Relaxed crystal structures

ClOF3 (P21/m), relaxed in r2SCAN+rVV10:
{"group": "P2_1/m", "cell": {"a": 4.748, "b": 6.213, "c": 5.085, "beta": 110.57}, "sites": [["Cl", "2e", 0.1815, 0.25, 0.2527], ["O", "2e", 0.4321, 0.25, 0.1654], ["F", "2e", 0.2953, 0.25, 0.5916], ["F", "4f", 0.1569, 0.5319, 0.2806]]}

ClOF3 (P21/c), relaxed in r2SCAN+rVV10:
{"group": "P2_1/c", "cell": {"a": 4.74, "b": 4.932, "c": 12.517, "beta": 109.15}, "sites": [["Cl", "4e", 0.1886, 0.2296, 0.1587], ["O", "4e", 0.2971, 0.1012, 0.0799], ["F", "4e", 0.0579, 0.0309, 0.8311], ["F", "4e", 0.1067, 0.5985, 0.9118], ["F", "4e", 0.3956, 0.5403, 0.167]]}

ClOF3 (P212121), relaxed in r2SCAN+rVV10:
{"group": "P2_12_12_1", "cell": {"a": 4.807, "b": 4.86, "c": 11.745}, "sites": [["Cl", "4a", 0.2657, 0.4874, 0.1573], ["O", "4a", 0.4292, 0.3423, 0.0786], ["F", "4a", -0.0079, 0.2448, 0.1679], ["F", "4a", 0.0533, 0.6792, 0.0846], ["F", "4a", 0.4883, 0.7859, 0.1666]]}

ClOF3 (I-4), relaxed in r2SCAN+rVV10:
{"group": "I-4", "cell": {"a": 8.245, "c": 8.585}, "sites": [["Cl", "8g", 0.1467, 0.1719, 0.1409], ["O", "8g", 0.1428, 0.338, 0.1049], ["F", "8g", 0.3506, 0.145, 0.1564], ["F", "8g", 0.1307, 0.1545, 0.3296], ["F", "8g", 0.9152, 0.1493, 0.1374]]}
